Relaxed surfaces of Na5TbMo4O16 (I41/a)

Miller indices refer to the conventional cell with roughly a = 11.4 Å, c = 11.5 Å. A slab's termination, or an adsorbate's site, needn't be the most stable one. Unless it was free, the lattice is the bulk crystal's, which may come from another functional.

A (211) slab (24 Mo, 30 Na, 96 O and 6 Tb atoms), relaxed in r2SCAN:
156
Lattice="9.8521 0 0 -0.0682 16.0744 0 0 0 31.4778" pbc="T T F"
O 0.515 1.146 7.641
O 6.19 4.51 7.82
O 4.026 14.771 7.938
Na 4.163 0.93 8.083
O 8.024 9.835 8.278
O 6.125 1.872 8.842
O 4.519 12.113 8.926
Mo 0.713 0.546 9.216
Mo 6.354 3.591 9.245
O 0.394 14.835 9.188
Mo 4.412 13.804 9.326
O 2.351 1.026 9.741
Mo 8.626 10.092 9.849
O 0.129 11.313 9.892
O 7.953 4.096 10.024
O 5.934 14.402 10.004
Na 7.091 0.327 10.235
O 9.335 1.333 10.304
O 5.016 4.063 10.313
Na 8.52 6.35 10.381
Na 5.042 10.536 10.444
O 9.202 8.558 10.538
O 3.044 14.005 10.543
Tb 0.95 13.25 10.664
Na 2.963 3.145 10.775
O 7.283 10.606 10.919
O 2.697 5.426 11.425
Na 7.114 12.981 11.396
O 6.835 2.217 11.741
Tb 8.981 3.069 11.749
Na 4.917 5.83 11.696
Na 1.432 9.59 11.656
O 9.792 5.247 11.935
O 0.606 15.153 11.941
Na 2.794 15.91 11.921
O 5.071 12.274 12.017
O 3.86 9.323 12.149
O 2.166 11.893 12.117
O 4.105 1.694 12.172
O 7.076 6.599 12.418
O 9.284 12.752 12.356
O 7.515 15.141 12.371
O 1.346 2.906 12.611
Mo 1.496 5.844 12.609
O 1.389 7.581 12.726
Na 7.645 8.947 12.679
Mo 5.504 2.438 12.901
Mo 3.637 12.496 12.978
Mo 9.092 15.604 13.014
O 9.091 1.285 13.29
O 5.208 4.165 13.324
O 9.643 10.079 13.341
O 3.567 14.191 13.476
O 7.986 4.032 13.634
O 4.057 6.891 13.639
Mo 4.051 8.665 13.772
Mo 9.568 11.769 13.832
Mo 7.568 5.759 13.906
Na 5.724 15.132 14.037
O 2.011 0.527 14.159
Mo 1.817 2.258 14.236
O 1.921 5.192 14.243
O 5.948 1.443 14.289
O 5.66 9.094 14.36
O 8.963 6.594 14.542
O 3.925 11.55 14.45
O 9.273 14.849 14.573
O 3.389 2.865 14.816
O 8.136 11.955 14.802
O 1.163 12.295 14.755
Na 0.563 8.35 14.872
O 2.754 9.193 14.898
O 6.305 5.976 15.141
Na 1.788 14.526 15.138
Na 8.169 2.34 15.172
Tb 4.084 5.094 15.18
Na 6.088 11.177 15.425
O 0.656 2.571 15.531
O 5.935 13.615 15.947
Na 0.503 5.009 16.052
Na 4.802 1.661 16.34
O 0.285 10.21 16.337
Tb 2.507 11.092 16.298
Na 8.274 13.846 16.306
O 3.836 6.993 16.58
Na 6.028 7.836 16.606
O 5.428 3.891 16.722
O 8.307 4.231 16.675
O 3.201 13.321 16.662
O 7.17 1.338 16.905
O 7.48 9.592 16.936
O 2.666 4.636 17.028
O 0.931 7.092 17.118
O 4.67 10.994 17.235
Mo 4.774 13.928 17.242
O 0.643 14.743 17.189
O 4.58 15.659 17.319
Na 0.867 1.054 17.441
Mo 6.875 4.417 17.646
Mo 8.875 10.427 17.572
Mo 2.539 7.521 17.706
O 2.533 9.295 17.838
O 8.457 12.154 17.844
O 3.024 1.995 18.001
O 6.8 6.107 18.137
O 1.383 12.021 18.154
O 7.352 14.902 18.188
Mo 7.351 0.582 18.464
Mo 2.954 3.69 18.5
Mo 1.087 13.748 18.577
Na 8.798 7.239 18.799
O 5.202 8.605 18.752
Mo 5.095 10.342 18.869
O 5.245 13.28 18.867
O 8.928 1.045 19.107
O 7.159 3.434 19.122
O 9.367 9.587 19.06
O 2.731 6.863 19.329
O 2.486 14.492 19.306
O 4.424 4.294 19.361
O 5.984 1.033 19.537
O 1.52 3.913 19.46
O 6.651 10.939 19.543
Na 3.797 0.277 19.557
Tb 7.462 13.118 19.729
O 9.608 13.969 19.737
Na 5.158 6.596 19.822
Na 1.674 10.357 19.782
Na 9.329 3.205 20.082
O 3.894 10.76 20.053
O 9.16 5.58 20.559
Na 3.628 13.042 20.703
Tb 5.641 2.936 20.814
O 3.547 2.181 20.934
O 7.241 7.628 20.94
Na 1.549 5.651 21.033
Na 7.923 9.836 21.096
O 1.575 12.123 21.165
O 7.108 14.853 21.174
Na 9.352 15.859 21.243
O 0.657 1.784 21.474
O 8.49 12.091 21.454
O 6.462 4.873 21.586
Mo 7.817 6.095 21.629
O 4.24 15.16 21.737
Mo 2.179 2.382 22.152
Mo 0.237 12.595 22.233
O 6.197 1.351 22.289
Mo 5.878 15.64 22.262
O 2.072 4.073 22.551
O 0.466 14.315 22.636
O 8.419 6.352 23.2
Na 2.428 15.256 23.395
O 2.564 1.415 23.539
O 0.401 11.677 23.657
O 6.076 15.041 23.837

A (211) slab (24 Mo, 30 Na, 96 O and 6 Tb atoms), relaxed in r2SCAN:
156
Lattice="9.8521 0 0 -0.0682 16.0744 0 0 0 28.9443" pbc="T T F"
O 6.068 5.529 7.725
Na 0.676 13.09 7.84
O 0.339 2.539 7.998
O 3.306 5.066 8.216
Na 8.205 5.936 8.158
O 3.602 15.531 8.155
Na 4.946 9.708 8.337
O 5.774 11.814 8.33
O 7.495 1.6 8.428
O 8.61 12.244 8.439
Tb 2.462 3.046 8.542
Na 5.861 15.872 8.534
O 7.204 9.251 8.715
O 2.65 12.661 8.776
O 0.78 15.077 8.837
Mo 4.81 5.817 8.878
O 0.416 6.562 8.944
O 4.529 7.539 9
Mo 8.822 2.434 9.171
O 4.593 2.649 9.157
Mo 7.095 12.389 9.308
Mo 2.381 15.578 9.402
O 8.437 4.14 9.626
Na 1.059 8.823 9.68
O 3.012 10.026 9.696
O 6.879 14.13 9.675
O 2.314 1.255 9.846
O 7.299 6.84 10.071
O 1.53 4.071 10.203
Mo 2.963 11.735 10.222
Mo 7.351 8.609 10.313
Mo 0.953 5.785 10.419
Na 8.892 15.115 10.38
O 5.186 5.149 10.523
O 9.299 1.483 10.574
O 5.398 0.42 10.76
Mo 5.141 2.141 10.788
O 8.966 8.997 10.936
O 7.257 11.475 10.857
O 2.802 14.709 10.866
O 2.249 6.787 11.005
O 4.497 12.215 11.043
Na 3.841 8.378 11.246
O 6.712 2.827 11.258
O 5.973 9.15 11.347
O 1.57 11.919 11.274
Na 5.04 14.385 11.509
Tb 7.339 5.052 11.556
O 9.522 5.929 11.625
Na 1.577 2.322 11.729
Na 9.342 11.197 11.884
O 3.967 2.496 12.062
O 9.219 13.651 12.339
Na 3.816 4.952 12.411
Na 8.17 1.642 12.715
O 3.548 10.266 12.704
Tb 5.768 11.102 12.665
Na 1.697 13.85 12.719
O 7.134 7.023 12.862
O 6.487 13.318 13.019
O 1.739 4.293 13.089
Na 9.316 7.829 13.069
O 8.71 3.885 13.158
O 0.842 9.648 13.214
O 0.584 1.307 13.414
O 5.963 4.633 13.411
O 4.2 7.089 13.352
Mo 8.041 13.943 13.619
O 3.825 14.684 13.631
O 7.889 10.925 13.721
O 7.844 15.675 13.732
Na 4.187 0.954 13.938
Mo 2.236 10.449 13.9
Mo 5.805 7.531 13.957
Mo 0.304 4.446 14.074
O 5.791 9.285 14.224
O 1.843 12.152 14.33
O 6.361 1.972 14.37
O 0.229 6.135 14.574
O 4.68 12.03 14.614
O 0.731 14.897 14.72
Mo 6.286 3.661 14.87
Mo 0.786 0.576 14.987
Na 2.404 7.153 15.006
Mo 4.287 13.732 15.045
O 8.531 8.506 15.213
O 8.485 13.257 15.224
O 2.698 9.498 15.314
Mo 8.334 10.238 15.325
O 0.627 3.474 15.533
O 6.007 6.8 15.53
O 2.391 1.018 15.592
O 5.68 14.534 15.73
O 7.733 4.222 15.787
Na 7.127 0.278 15.876
O 4.851 3.814 15.855
O 0.036 10.864 15.925
O 9.309 1.084 16.082
Na 8.273 6.465 16.229
Na 4.826 10.331 16.225
O 2.974 13.916 16.24
Tb 0.755 13.079 16.28
Na 2.775 3.155 16.533
O 7.155 10.531 16.605
O 2.623 5.611 16.883
Na 7.033 12.985 17.061
Na 5.014 5.785 17.215
O 6.921 2.178 17.319
Tb 9.104 3.055 17.388
Na 1.483 9.796 17.436
O 0.549 15.031 17.598
O 9.731 5.28 17.686
O 4.952 12.262 17.67
Na 2.682 15.804 17.698
O 4.342 1.32 17.939
O 2.026 11.967 17.902
O 7.409 15.184 18.008
O 3.721 9.472 18.078
O 9.117 12.707 18.087
Mo 1.45 5.966 18.157
O 1.193 7.687 18.184
O 1.405 2.958 18.421
O 7.144 6.624 18.371
Mo 5.638 2.322 18.525
Na 7.483 9.067 18.565
Mo 9.024 15.572 18.631
O 5.061 4.036 18.741
Mo 3.56 12.446 18.722
O 9.144 1.268 18.874
O 4.277 6.852 19.098
O 3.511 14.156 19.248
O 8.006 3.967 19.318
O 9.496 10.051 19.27
Na 5.464 15.359 19.264
Mo 4.142 8.603 19.543
Mo 9.28 11.792 19.636
O 1.997 5.458 19.787
Mo 7.621 5.673 19.774
O 2.062 0.568 19.945
O 6.175 1.546 20
Mo 1.781 2.29 20.067
O 5.743 9.105 20.107
O 3.873 11.52 20.168
O 9.171 14.93 20.23
Tb 4.129 5.061 20.402
Na 0.661 8.31 20.41
O 8.947 6.508 20.517
O 7.764 11.938 20.506
O 0.748 12.367 20.615
Na 1.576 14.474 20.607
O 3.285 3.041 20.728
Na 8.238 2.171 20.786
O 2.92 8.651 20.789
O 6.251 5.568 20.946
Na 5.847 11.092 21.104
O 0.523 2.578 21.219

A (110) slab (16 Mo, 20 Na, 64 O and 4 Tb atoms), relaxed in r2SCAN with the first 62 atoms held:
104
Lattice="9.8521 0 0 -3.3295 9.2725 0 0 0 33.9616" pbc="T T F"
Na 3.749 2.996 12.346
O 2.643 7.986 12.339
O -0.957 3.792 12.374
Mo 6.857 7.481 12.747
O 5.949 3.597 12.848
O 7.164 1.039 13.055
Mo 2.927 6.428 13.157
O 4.218 0.844 13.529
Na -0.488 1.641 13.557
O 7.141 5.923 13.564
O -3.02 8.709 14.016
O 1.506 6.136 14.127
O 4.407 6.444 14.184
Mo 5.826 0.923 14.256
Na -0.559 5.156 14.295
O 3.503 3.916 14.548
O 0.794 3.172 14.683
Na 2.463 0 14.966
Tb 5.724 4.636 14.966
O 2.683 8.774 15.25
O 5.797 2.302 15.385
Na 5.008 8.171 15.638
Mo 2.195 3.477 15.676
O 7.871 4.007 15.748
O 8.561 1.173 15.806
O -0.669 7.055 15.916
O 2.664 1.937 16.403
O 6.457 6.404 16.368
Na 1.675 7.05 16.376
Mo 8.356 2.609 16.776
O 1.852 4.776 16.877
O 4.67 4.497 17.084
Mo -1.834 6.664 17.186
Na 4.848 2.223 17.586
O 0.066 2.868 17.593
O 3.859 7.336 17.558
O 7.192 2.217 18.045
O -1.348 5.265 18.213
O -2.038 8.099 18.156
Na 1.515 1.102 18.324
Mo 4.327 5.795 18.286
O 0.726 6.97 18.577
O 3.84 0.499 18.712
Na 7.389 0 18.995
Tb 0.798 4.636 18.995
O 5.728 6.101 19.279
O 3.019 5.357 19.414
Na 7.082 4.116 19.667
Mo 0.697 8.349 19.705
O 2.116 2.828 19.777
O 5.016 3.137 19.835
O 9.542 0.564 19.945
O -0.618 3.35 20.398
Na 7.01 7.632 20.405
O 2.305 8.429 20.432
Mo 3.596 2.844 20.805
O -0.642 8.233 20.907
O 0.573 5.675 21.113
Mo -0.335 1.792 21.215
O 3.879 1.287 21.622
O 7.479 5.48 21.587
Na 2.773 6.277 21.615
O 1.61 7.54 7.125
Mo 2.099 7.277 8.73
O 3.056 5.799 8.868
O -2.063 9.169 9.075
O 0.765 2.712 9.442
O 3.068 8.673 9.396
Na -1.576 6.985 9.543
O 0.67 6.987 9.786
Mo 1.159 1.207 10.213
Na 1.357 4.717 10.232
Na 4.802 5.667 10.246
O 7.174 2.302 10.604
O 7.039 5.136 10.599
Tb 7.554 0.089 11.09
O 2.692 1.427 11.083
O -0.193 0.793 11.381
Na 0.513 8.708 11.484
Mo 7.3 3.73 11.638
O 5.398 7.454 11.664
O -1.552 7.755 11.817
O 3.051 5.195 11.89
O 8.075 1.517 22.145
O 3.471 4.078 22.072
O 1.125 1.819 22.298
Mo -0.778 5.543 22.324
Na 6.01 0.564 22.477
O 6.716 8.48 22.58
O 3.83 7.845 22.879
Tb -1.031 9.184 22.872
O -0.516 4.136 23.362
O -0.651 6.971 23.358
Na 1.721 3.606 23.715
Na 5.166 4.556 23.729
Mo 5.363 8.065 23.748
O 5.853 2.285 24.176
Na 8.099 2.288 24.419
O 5.757 6.56 24.52
O 3.454 0.6 24.565
O 8.586 0.104 24.887
O 3.467 3.474 25.094
Mo 4.424 1.996 25.232
O 4.913 1.732 26.837

A (301) slab (24 Mo, 30 Na, 96 O and 6 Tb atoms), relaxed in r2SCAN with the first 70 atoms held:
156
Lattice="11.3959 0 0 5.698 17.9345 0 0 0 28.9042" pbc="T T F"
O 10.597 9.299 11.967
O 4.537 11.249 11.987
O 13.3 6.261 12.115
O 13.549 8.957 12.214
Na 14.245 12.97 12.201
O 6.492 5.677 12.347
Mo 12.174 10.08 12.358
Na 7.169 3.5 12.583
O 9.834 11.832 12.553
Na 9.925 7.193 12.72
O 12.958 16.795 12.749
Mo 4.92 0.613 12.944
O 10.602 5.016 12.955
O 3.545 1.736 13.089
Na 8.547 15.658 13.101
O 3.794 4.432 13.187
O 6.497 1.394 13.335
O 6.859 17.379 13.315
O 9.243 2.59 13.375
Na 4.227 9.206 13.394
Na 6.22 12.195 13.394
O 7.602 10.315 13.474
O 12.194 2.715 13.778
Mo 10.618 3.574 13.936
Mo 13.177 6.58 13.885
Tb 8.547 0.41 14.002
O 12.19 10.641 14.011
O 10.235 17.16 13.968
O 15.532 16.353 14.068
O 11.789 7.576 14.236
Mo 9.614 12.449 14.211
O 8.203 13.509 14.162
O 13.901 14.046 14.341
Na 5.176 5.885 14.384
O 6.091 7.987 14.373
O 11.003 13.455 14.531
Na 11.918 15.557 14.521
O 3.193 7.397 14.563
O 8.891 7.933 14.743
Mo 7.479 8.994 14.693
O 5.305 13.867 14.669
O 12.958 5.089 14.836
Tb 2.849 3.098 14.902
O 6.859 4.283 14.936
O 4.904 10.802 14.894
Mo 15.312 14.863 15.02
Mo 6.476 17.869 14.968
O 10.597 0.794 15.127
O 9.492 11.128 15.431
O 2.153 0.918 15.53
Na 10.874 9.248 15.51
Na 12.867 12.237 15.51
O 4.899 2.114 15.569
O 10.235 4.064 15.589
O 13.3 17.01 15.717
O 7.851 1.772 15.816
Na 8.547 5.785 15.803
O 6.492 16.427 15.949
Mo 6.476 2.895 15.96
O 4.136 4.647 16.155
Na 7.169 14.249 16.184
Na 4.227 0.008 16.322
O 7.26 9.61 16.351
Mo 4.92 11.362 16.546
O 10.602 15.766 16.557
Na 2.849 8.473 16.703
O 14.941 12.486 16.69
O 15.19 15.182 16.789
O 12.557 10.194 16.917
O 6.497 12.143 16.937
O 10.284 7.038 7.665
O 7.035 14.562 8.932
O 10.005 0.84 9.103
Mo 10.559 7.617 9.244
Na 4.747 14.43 9.173
O 4.792 12.232 9.371
O 12.345 7.827 9.499
O 9.588 9.107 9.498
Na 8.342 4.932 9.592
O 6.809 6.627 9.732
O 3.701 9.601 9.664
O 12.948 17.267 9.849
Na 10.548 16.288 9.888
Na 6.361 1.474 10.045
O 8.42 12.298 10.239
O 10.059 6.304 10.348
O 6.547 10.138 10.277
Mo 4.887 10.771 10.31
O 8.256 2.693 10.414
O 4.012 5.691 10.422
Mo 7.712 13.937 10.406
Tb 2.92 7.674 10.519
Mo 9.667 1.588 10.602
O 2.435 3.406 10.846
Na 10.821 13.032 10.901
O 12.127 14.85 10.896
O 9.073 14.979 10.919
O 11.079 2.55 11.03
O 5.269 3.178 11.027
Na 11.819 4.738 10.964
O 14.885 15.27 10.954
Mo 13.322 16.124 11.127
Tb 8.603 10.184 11.225
O 4.855 0.104 11.266
Mo 3.887 4.194 11.397
Mo 6.496 7.124 11.357
O 12.514 11.48 11.354
O 4.944 8.026 11.575
O 6.465 14.067 11.648
O 9.424 0.24 11.817
Na 1.555 1.576 11.904
O 7.903 8.101 11.893
Na 5.239 16.183 12.098
Na 11.855 5.26 16.806
Na 9.841 1.932 17
O 9.191 13.342 17.011
O 1.972 3.268 17.087
O 10.629 7.376 17.257
O 12.15 13.417 17.329
Mo 10.598 14.319 17.547
Mo 13.207 17.249 17.507
O 6.541 3.405 17.638
O 4.58 9.963 17.55
Tb 8.491 11.259 17.679
Mo 3.772 5.318 17.777
O 6.127 0.33 17.877
O 0.317 0.959 17.875
O 2.209 6.173 17.95
Na 16.671 16.705 17.94
O 8.021 6.464 17.985
O 4.967 6.592 18.008
Na 6.273 8.411 18.003
O 8.96 0.102 18.058
Mo 1.729 1.92 18.303
Tb 14.174 13.769 18.385
O 3.14 0.815 18.49
Mo 9.382 7.505 18.499
O 13.082 15.752 18.482
Mo 12.207 10.672 18.594
O 10.546 11.304 18.627
O 7.035 15.138 18.556
O 8.674 9.144 18.665
Na 5.035 2.034 18.859
Na 6.546 5.155 19.016
O 4.146 4.176 19.056
O 13.393 11.842 19.24
O 10.285 14.816 19.173
Na 8.752 16.511 19.312
O 7.506 12.336 19.407
O 4.749 13.615 19.405
O 12.302 9.211 19.533
Na 12.347 7.012 19.732
Mo 6.535 13.825 19.661
O 1.39 2.668 19.801
O 10.059 6.881 19.973
O 6.81 14.405 21.239

A (101) slab (16 Mo, 20 Na, 64 O and 4 Tb atoms), relaxed in r2SCAN with the first 64 atoms held:
104
Lattice="9.8521 0 0 3.2613 9.2967 0 0 0 33.8533" pbc="T T F"
Na 7.079 6.822 12.019
O 6.833 9.189 12.319
Mo 4.395 4.069 12.554
O 1.921 2.34 12.736
O 7.939 0.978 12.839
O 5.797 5.083 12.785
O 8.572 3.743 12.977
O 4.124 8.935 13.032
O 4.738 2.38 13.081
Mo 2.264 0.651 13.262
O 3.088 4.828 13.497
Na 2.842 7.196 13.797
Tb 10.719 4.107 13.913
O 10.494 6.461 14.068
O 9.126 9.11 14.135
O 7.548 6.774 14.474
Mo 8.424 1.172 14.563
O 9.986 2.01 14.746
Na 7.15 4.429 14.698
Mo 9.155 7.444 14.768
O 2.732 0.514 14.96
Na 4.916 1.681 15.302
O 11.891 8.911 15.324
O 7.26 2.077 15.536
O 5.084 4.086 15.631
O 9.302 4.68 15.727
O 2.184 3.883 15.87
O 3.639 6.494 15.937
Na 5.793 7.599 15.922
Mo 3.664 4.782 16.368
O 9.341 7.596 16.496
Na 1.583 1.762 16.641
Na 11.666 7.631 17.212
O 3.908 1.797 17.358
Mo 9.586 4.612 17.485
Na 7.457 1.794 17.931
O 9.611 2.899 17.916
O 11.066 5.511 17.984
O 3.948 4.713 18.126
O 8.165 5.307 18.222
O 5.99 7.317 18.318
O 1.359 0.482 18.53
Na 8.334 7.712 18.551
O 10.517 8.88 18.894
Mo 4.094 1.949 19.086
O 3.263 7.384 19.107
Na 6.1 4.964 19.155
Mo 4.825 8.222 19.29
O 5.702 2.619 19.379
O 4.123 0.284 19.718
O 2.756 2.933 19.785
Tb 2.531 5.287 19.941
Na 10.408 2.198 20.056
O 10.162 4.565 20.357
Mo 10.986 8.742 20.591
O 9.126 0.459 20.822
O 8.511 7.013 20.773
O 4.678 5.651 20.876
O 5.31 8.415 21.015
O 7.453 4.311 21.069
O 11.329 7.053 21.118
Mo 8.854 5.324 21.299
O 6.417 0.204 21.534
Na 6.171 2.571 21.834
O 6.238 9.241 7.793
Na 5.131 2.764 9.306
O 10.731 6.349 9.273
Mo 6.351 9.176 9.495
O 4.709 0.657 9.936
O 6.048 7.509 10.028
O 1.781 0.885 10.135
Na 4.122 6.418 10.109
O 9.293 2.579 10.401
Na 1.639 3.116 10.508
O 7.93 5.07 10.526
O 3.926 4.149 10.832
O 6.535 2.618 11.02
Mo 10.701 6.571 10.966
Na 9.599 0.371 11.119
Mo 8.096 3.517 11.256
O 12.264 7.341 11.338
O 9.393 7.711 11.504
O 10.699 4.939 11.712
Tb 5.755 0.629 11.944
Tb 7.494 8.764 21.909
O 2.551 4.455 22.141
O 3.856 1.682 22.349
O 0.986 2.052 22.516
Mo 5.153 5.876 22.597
Na 3.651 9.022 22.734
O 6.715 6.775 22.833
Mo 2.548 2.822 22.887
O 9.324 5.244 23.022
O 5.32 4.323 23.327
Na 11.611 6.277 23.345
O 3.957 6.814 23.452
Na 9.127 2.975 23.745
O 11.469 8.508 23.718
O 7.202 1.885 23.825
O 8.541 8.737 23.917
Mo 6.898 0.217 24.358
Na 8.119 6.629 24.547
O 2.519 3.044 24.58
O 7.012 0.152 26.06
